Relaxed surfaces of SiTe (R-3m)

Miller indices refer to the conventional cell with roughly a = 3.9 Å, c = 22.7 Å. A slab's termination, or an adsorbate's site, needn't be the most stable one. Unless it was free, the lattice is the bulk crystal's, which may come from another functional.

A (0001) slab (4 Si and 4 Te atoms), relaxed in r2SCAN+rVV10:
8
Lattice="3.8631 0 0 -1.9316 3.3456 0 0 0 26.7323" pbc="T T F"
Te 0 0 7.117
Si 0 2.23 8.588
Si 1.932 1.115 10.117
Te 0 0 11.591
Te 0 2.23 15.142
Si 1.932 1.115 16.615
Si 0 0 18.144
Te 0 2.23 19.616
